Relaxed structures: P6/mmm YGa2(11-20) on Pnma BaCl2(001)

4 cells of YGa2(11-20) on 3 of BaCl2(001), with [0001] along [100]; the film is strained by −2.1% and −4.8% in the plane and +2.3% along its normal. The learned potential PET-MAD placed the film on the substrate, for up to three pairs of terminations. DFT then relaxed up to 6 Å on each side of the interface, with the rest of the substrate held and the rest of the film rigid, and the same atoms of each slab alone.

The interface (24 Ba, 48 Cl, 48 Ga and 24 Y atoms), relaxed in r2SCAN+rVV10:
144
Lattice="0 7.8231 0 -14.1229 0 0 0 0 44.8" pbc="T T F"
Cl -10.596 7.705 6.883
Cl -5.889 7.705 6.883
Cl -1.181 7.705 6.883
Cl -12.953 2.825 7.624
Cl -8.245 2.825 7.624
Cl -3.538 2.825 7.624
Ba -12.951 5.918 7.562
Ba -8.244 5.918 7.562
Ba -3.536 5.918 7.562
Cl -10.595 4.966 9.191
Cl -5.888 4.966 9.191
Cl -1.18 4.966 9.191
Ba -10.606 1.917 9.475
Ba -5.898 1.917 9.475
Ba -1.19 1.917 9.475
Cl -12.951 7.586 10.137
Cl -8.244 7.586 10.137
Cl -3.536 7.586 10.137
Cl -12.944 3.673 11.572
Cl -8.236 3.673 11.572
Cl -3.529 3.673 11.572
Ba -10.592 5.859 12.084
Ba -5.885 5.859 12.084
Ba -1.177 5.859 12.084
Cl -10.592 1.125 12.552
Cl -5.885 1.125 12.552
Cl -1.177 1.125 12.552
Cl -12.946 6.699 13.855
Cl -8.238 6.699 13.855
Cl -3.531 6.699 13.855
Ba -12.946 1.964 14.323
Ba -8.238 1.964 14.323
Ba -3.531 1.964 14.323
Cl -10.592 4.143 14.818
Cl -5.885 4.143 14.818
Cl -1.177 4.143 14.818
Cl -10.592 0.231 16.3
Cl -5.885 0.231 16.3
Cl -1.177 0.231 16.3
Ba -12.946 5.876 16.795
Ba -8.238 5.876 16.795
Ba -3.531 5.876 16.795
Cl -12.946 2.787 17.263
Cl -8.238 2.787 17.263
Cl -3.531 2.787 17.263
Cl -10.592 5.036 18.567
Cl -5.885 5.036 18.567
Cl -1.177 5.036 18.567
Ba -10.592 1.947 19.035
Ba -5.885 1.947 19.035
Ba -1.177 1.947 19.035
Cl -3.531 7.587 19.526
Cl -12.929 7.572 19.575
Cl -8.256 7.572 19.575
Cl -12.962 3.746 20.909
Cl -8.225 3.745 20.908
Cl -3.532 3.678 21.028
Ba -10.593 5.841 21.487
Ba -5.855 5.841 21.647
Ba -1.21 5.842 21.646
Cl -10.594 0.956 21.916
Cl -5.889 1.061 21.938
Cl -1.174 1.062 21.938
Cl -3.532 6.602 23.413
Ba -12.88 2.032 23.546
Ba -8.307 2.031 23.545
Ba -3.533 1.871 23.755
Cl -10.593 4.005 23.768
Cl -13.189 6.827 23.957
Cl -8.002 6.826 23.955
Cl -5.964 3.814 24.224
Cl -1.102 3.814 24.223
Y -13.781 7.177 26.721
Y -7.414 7.176 26.721
Ga -4.81 0.846 26.831
Ga -2.262 0.846 26.831
Ga -11.861 1.904 26.831
Ga -9.334 1.904 26.83
Ga -11.847 4.714 26.848
Ga -9.347 4.714 26.848
Y -6.724 3.399 26.921
Y -0.347 3.399 26.921
Ga -4.777 5.898 26.866
Ga -2.294 5.898 26.865
Ga -12.932 1.267 29.029
Ga -8.262 1.268 29.029
Ga -5.856 1.448 29.048
Ga -1.216 1.448 29.048
Y -10.597 7.219 29.022
Y -3.536 3.366 29.063
Ga -5.856 5.251 29.088
Ga -1.216 5.251 29.088
Ga -12.928 5.367 29.066
Ga -8.266 5.367 29.066
Y -10.597 3.315 29.33
Y -3.536 7.274 29.371
Ga -11.801 1.357 31.231
Ga -9.393 1.356 31.23
Ga -4.74 1.404 31.248
Ga -2.332 1.403 31.247
Y -14.114 3.337 31.239
Y -7.082 3.337 31.239
Ga -11.797 5.298 31.247
Ga -9.398 5.298 31.246
Ga -4.734 5.282 31.262
Ga -2.338 5.282 31.262
Y -7.051 7.244 31.258
Y -0.021 7.244 31.258
Ga -12.932 1.379 33.38
Ga -8.264 1.382 33.38
Ga -5.87 1.379 33.38
Ga -1.203 1.382 33.38
Y -10.597 3.334 33.392
Y -3.535 3.334 33.392
Ga -12.932 5.291 33.38
Ga -8.264 5.294 33.38
Ga -5.87 5.291 33.38
Ga -1.203 5.294 33.38
Y -10.597 7.246 33.392
Y -3.535 7.246 33.392
Y -7.067 3.332 35.548
Y -0.006 3.332 35.548
Y -7.067 7.243 35.548
Y -0.006 7.243 35.548
Ga -11.822 1.375 35.553
Ga -9.377 1.377 35.55
Ga -4.76 1.375 35.553
Ga -2.315 1.377 35.55
Ga -11.822 5.287 35.553
Ga -9.377 5.289 35.55
Ga -4.76 5.287 35.553
Ga -2.315 5.289 35.55
Y -10.596 3.333 37.59
Y -3.535 3.333 37.59
Y -10.596 7.244 37.59
Y -3.535 7.244 37.59
Ga -12.887 1.378 37.861
Ga -8.31 1.38 37.859
Ga -5.826 1.378 37.861
Ga -1.248 1.38 37.859
Ga -12.887 5.29 37.861
Ga -8.31 5.291 37.859
Ga -5.826 5.29 37.861
Ga -1.248 5.291 37.859

The strained slab of P6/mmm YGa2(11-20) alone (48 Ga and 24 Y atoms), relaxed in r2SCAN+rVV10:
72
Lattice="0 7.8231 0 -14.1229 0 0 0 0 25.6" pbc="T T F"
Ga -9.41 0.929 7.267
Ga -2.349 0.93 7.267
Ga -11.79 1.826 7.267
Ga -4.729 1.826 7.267
Ga -11.79 4.841 7.267
Ga -4.729 4.84 7.267
Ga -9.41 5.737 7.267
Ga -2.349 5.737 7.267
Y -7.277 3.334 7.501
Y -0.215 3.334 7.501
Y -13.925 7.245 7.502
Y -6.863 7.245 7.502
Ga -12.915 1.354 9.563
Ga -8.285 1.402 9.563
Ga -5.854 1.353 9.563
Ga -1.224 1.402 9.563
Ga -12.915 5.314 9.563
Ga -8.285 5.266 9.563
Ga -5.854 5.314 9.563
Ga -1.224 5.265 9.563
Y -10.566 3.334 9.715
Y -3.504 3.334 9.715
Y -10.635 7.245 9.715
Y -3.573 7.245 9.715
Y -7.091 3.334 11.747
Y -0.029 3.334 11.747
Y -14.11 7.246 11.746
Y -7.048 7.246 11.747
Ga -9.397 1.332 11.757
Ga -2.336 1.332 11.757
Ga -11.803 1.423 11.758
Ga -4.742 1.424 11.758
Ga -11.803 5.244 11.758
Ga -4.742 5.244 11.758
Ga -9.397 5.335 11.757
Ga -2.336 5.335 11.757
Ga -12.934 1.379 13.891
Ga -8.267 1.382 13.892
Ga -5.873 1.379 13.891
Ga -1.206 1.382 13.892
Y -10.599 3.334 13.903
Y -3.538 3.334 13.903
Ga -12.934 5.291 13.891
Ga -8.267 5.294 13.892
Ga -5.873 5.291 13.891
Ga -1.206 5.294 13.892
Y -10.599 7.246 13.903
Y -3.538 7.246 13.903
Ga -11.824 1.375 16.064
Ga -9.379 1.377 16.061
Ga -4.763 1.375 16.064
Ga -2.318 1.377 16.061
Y -7.07 3.332 16.059
Y -0.009 3.332 16.059
Ga -11.824 5.287 16.064
Ga -9.379 5.289 16.061
Ga -4.763 5.287 16.064
Ga -2.318 5.289 16.061
Y -7.07 7.243 16.059
Y -0.009 7.243 16.059
Y -10.599 3.332 18.101
Y -3.537 3.332 18.101
Y -10.599 7.244 18.101
Y -3.537 7.244 18.101
Ga -12.89 1.378 18.373
Ga -8.313 1.379 18.371
Ga -5.829 1.378 18.373
Ga -1.251 1.379 18.371
Ga -12.89 5.29 18.373
Ga -8.313 5.291 18.371
Ga -5.829 5.29 18.373
Ga -1.251 5.291 18.371
